Relaxed structures from a DFT study of the aqueous equilibrium [Mg(NH3)(H2O)5]²⁺ ⇌ [Mg(NH3)(OH)(H2O)4]⁺ + H⁺

They can include metastable forms and fragments. Learned potentials proposed many of the starting structures.

A dissolved species (13 H, 1 Mg, 1 N and 5 O atoms, charge +2, singlet), relaxed in B3LYP-D4 in a continuum of water:
20
pbc="F F F"
Mg -0.038 -0.004 0.02
N 0.18 1.558 -1.454
H 0.792 2.317 -1.144
H -0.708 2.001 -1.705
H 0.578 1.214 -2.333
O -2.091 0.364 0.194
O -0.239 -1.532 1.447
O -0.418 -1.436 -1.468
O 2.012 -0.401 -0.127
O 0.288 1.34 1.601
H -2.605 0.691 -0.56
H -2.656 -0.293 0.631
H -0.117 -2.458 1.185
H 0.178 -1.448 2.319
H -1.22 -1.98 -1.427
H 0.291 -2.035 -1.754
H 2.439 -0.974 0.529
H 2.655 0.299 -0.322
H -0.422 1.508 2.241
H 1.101 1.27 2.126

A dissolved species (11 H, 1 Mg, 1 N and 4 O atoms, charge +2, singlet), relaxed in B3LYP-D4 in a continuum of water:
17
pbc="F F F"
Mg 0.043 0.076 0.073
N -1.539 -1.322 0.157
H -1.389 -2.061 0.85
H -2.441 -0.895 0.387
H -1.675 -1.801 -0.739
O 1.398 -1.291 0.833
O 1.051 0.139 -1.682
O 0.575 1.293 1.598
O -1.232 1.575 -0.566
H -1.918 1.392 -1.229
H 1.279 1.117 2.241
H 1.856 -0.355 -1.902
H 1.401 -2.211 0.525
H 2.331 -1.052 0.956
H 0.319 2.222 1.705
H 0.848 0.706 -2.442
H -0.907 2.468 -0.764

A dissolved species (11 H, 1 Mg, 1 N and 4 O atoms, charge +2, singlet), relaxed in B3LYP-D4 in a continuum of water:
17
pbc="F F F"
Mg -0.055 0.115 0.028
N 1.159 -1.465 -0.673
H 2.142 -1.36 -0.402
H 1.152 -1.553 -1.693
H 0.864 -2.377 -0.309
O 0.678 1.996 -0.085
O -1.857 -0.449 0.763
O 0.784 -0.002 1.917
O -1.018 0.493 -1.763
H 0.389 2.687 -0.701
H 1.228 2.428 0.587
H -2.713 -0.339 0.322
H -2.041 -0.622 1.699
H 0.508 0.603 2.625
H 0.923 -0.861 2.346
H -1.61 -0.172 -2.15
H -0.534 0.879 -2.511

A dissolved species with 12 outer waters (37 H, 1 Mg, 1 N and 17 O atoms, charge +2, singlet), relaxed in B3LYP-D4 in a continuum of water:
56
pbc="F F F"
Mg 0.08 1.232 -0.047
N 0.636 2.841 -1.411
H 1.407 2.57 -2.026
H 0.956 3.673 -0.91
H -0.118 3.153 -2.027
O -1.927 1.516 -0.657
O -0.559 -0.271 1.295
O 0.345 -0.249 -1.524
O 2.062 1.201 0.542
O -0.196 2.595 1.601
H -2.083 1.73 -1.617
H -2.527 0.77 -0.432
H -0.327 -1.224 1.147
H -0.34 -0.076 2.235
H -0.362 -0.94 -1.554
H 1.2 -0.75 -1.515
H 2.355 0.652 1.312
H 2.771 1.132 -0.142
H -1.076 3.056 1.566
H 0.47 3.299 1.632
O 2.713 -0.333 2.684
H 1.883 -0.148 3.167
H 2.594 -1.204 2.242
O 2.504 -2.593 1.069
H 1.542 -2.826 0.992
H 2.96 -3.415 1.306
O 3.879 0.868 -1.475
H 3.614 -0.079 -1.558
H 4.813 0.851 -1.218
O -2.207 2.151 -3.256
H -2.982 1.762 -3.687
H -1.425 1.688 -3.651
O 0.087 0.892 -4.036
H -0.011 0.178 -4.684
H 0.236 0.438 -3.172
O 0.27 0.773 3.682
H 0.096 1.593 3.169
H -0.279 0.829 4.478
O -1.589 -2.178 -1.45
H -1.984 -2.584 -2.236
H -2.327 -1.775 -0.937
O -0.142 -2.908 0.795
H -0.694 -3.456 1.403
H -0.611 -2.886 -0.067
O -2.637 3.585 1.039
H -3.371 3.338 1.622
H -2.587 2.87 0.362
O -3.118 -0.746 0.319
H -3.923 -0.864 0.845
H -2.373 -0.649 0.953
O -1.615 -4.413 2.557
H -2.371 -4.863 2.148
H -2.007 -3.867 3.256
O 2.713 -1.599 -1.459
H 2.74 -2.028 -0.566
H 2.841 -2.31 -2.105

A dissolved species (12 H, 1 Mg, 1 N and 5 O atoms, charge +1, singlet), relaxed in B3LYP-D4 in a continuum of water:
19
pbc="F F F"
Mg 0.134 0.157 -0.14
N -0.21 1.168 1.766
H -1.103 1.668 1.774
H -0.236 0.533 2.568
H 0.505 1.867 1.982
O -1.027 -1.494 0.595
O 0.512 -1.102 -1.831
O -1.764 0.79 -0.905
O 1.113 1.592 -1.065
O 1.781 -0.857 0.802
H 1.312 2.394 -0.566
H -0.534 -2.226 1
H 0.776 -0.657 -2.652
H -1.717 1.388 -1.668
H 2.353 -1.367 0.206
H -2.464 0.154 -1.12
H 2.388 -0.32 1.335
H -0.138 -1.772 -2.097
H -1.68 -1.916 0.015

A dissolved species (10 H, 1 Mg, 1 N and 4 O atoms, charge +1, singlet), relaxed in B3LYP-D4 in a continuum of water:
16
pbc="F F F"
Mg 0.35 -0.078 -0.147
N -1.283 1.197 -0.657
H -1.831 0.861 -1.454
H -1.947 1.307 0.116
H -0.977 2.144 -0.9
O 1.906 -0.272 -1.262
O -0.684 -1.734 -0.965
O 0.004 -0.915 1.701
O 1.309 1.453 0.95
H -1.514 -2.048 -0.572
H 0.809 2.041 1.538
H 0.506 -0.684 2.498
H 1.888 -0.931 -1.967
H 1.928 2.028 0.473
H -0.176 -2.536 -1.168
H -0.288 -1.833 1.816

A dissolved species (8 H, 1 Mg, 1 N and 3 O atoms, charge +1, singlet), relaxed in B3LYP-D4 in a continuum of water:
13
pbc="F F F"
Mg -0.383 -0.184 -0.04
N 1.025 -0.797 1.39
H 1.932 -0.333 1.284
H 0.72 -0.609 2.35
H 1.214 -1.804 1.344
O -1.997 -1.166 0.037
O -0.602 1.805 0.237
O 0.646 -0.352 -1.771
H -1.46 2.222 0.417
H -2.768 -0.91 -0.485
H 0.211 -0.397 -2.638
H -0.055 2.477 -0.201
H 1.517 0.049 -1.923

A dissolved species (12 H, 1 Mg, 1 N and 5 O atoms, charge +1, singlet), relaxed in B3LYP-D4 in a continuum of water:
19
pbc="F F F"
Mg 0.026 -0.245 0.075
N 1.721 0.859 0.902
H 1.484 1.306 1.792
H 2.057 1.608 0.292
H 2.532 0.264 1.094
O -0.692 1.61 -0.742
O 1.138 -0.373 -1.762
O 0.423 -2.018 0.835
O -1.593 -1.133 -1.009
O -1.238 0.31 1.712
H -0.434 1.804 -1.657
H -1.639 1.819 -0.694
H 0.762 -0.957 -2.439
H 2.075 -0.619 -1.707
H 1.24 -2.105 1.341
H -2.387 -0.612 -1.205
H -1.917 -1.988 -0.685
H -1.555 -0.424 2.262
H -2.003 0.894 1.595

A dissolved species with 12 outer waters (36 H, 1 Mg, 1 N and 17 O atoms, charge +1, singlet), relaxed in B3LYP-D4 in a continuum of water:
55
pbc="F F F"
Mg 0.448 0.707 0.036
N 2.167 1.911 0.635
H 2.281 1.951 1.65
H 2.117 2.881 0.316
H 3.045 1.538 0.266
O -0.403 2.49 -0.874
O 1.503 0.309 -1.782
O 0.991 -1.016 0.965
O -1.256 -0.289 -0.769
O -0.532 1.295 1.848
H 0.151 2.792 -1.633
H -1.31 2.342 -1.227
H 1.039 -0.375 -2.328
H 2.431 -0.025 -1.663
H 1.302 -0.825 1.863
H -2.03 0.28 -0.989
H -1.552 -0.99 -0.139
H -1.34 0.782 2.095
H -0.81 2.239 1.861
O -1.41 3.836 1.323
H -1.058 4.678 1.649
H -0.965 3.656 0.465
O -3.781 2.24 1.211
H -3.499 1.402 1.634
H -3.047 2.866 1.381
O -1.276 -4.574 -0.138
H -0.5 -4.411 -0.73
H -1.02 -5.331 0.411
O 3.972 -0.709 -1.308
H 4.434 -1.031 -2.096
H 3.595 -1.518 -0.873
O -2.79 -0.173 2.375
H -2.972 -0.363 3.307
H -2.408 -1.004 1.996
O -0.105 -1.555 -2.969
H 0.22 -2.415 -2.615
H -0.691 -1.209 -2.26
O -1.371 -2.149 1.198
H -0.418 -1.809 1.176
H -1.366 -3.046 0.79
O 0.833 -3.878 -1.756
H 1.54 -3.508 -1.156
H 1.267 -4.555 -2.297
O 2.572 -2.679 -0.104
H 2.963 -3.231 0.589
H 1.929 -2.008 0.378
O 1.466 2.847 -2.833
H 1.582 1.89 -2.623
H 1.17 2.874 -3.756
O -3.01 1.699 -1.323
H -3.693 1.785 -2.004
H -3.431 1.926 -0.452
O 1.399 0.485 3.69
H 0.68 0.83 3.115
H 0.946 0.143 4.475
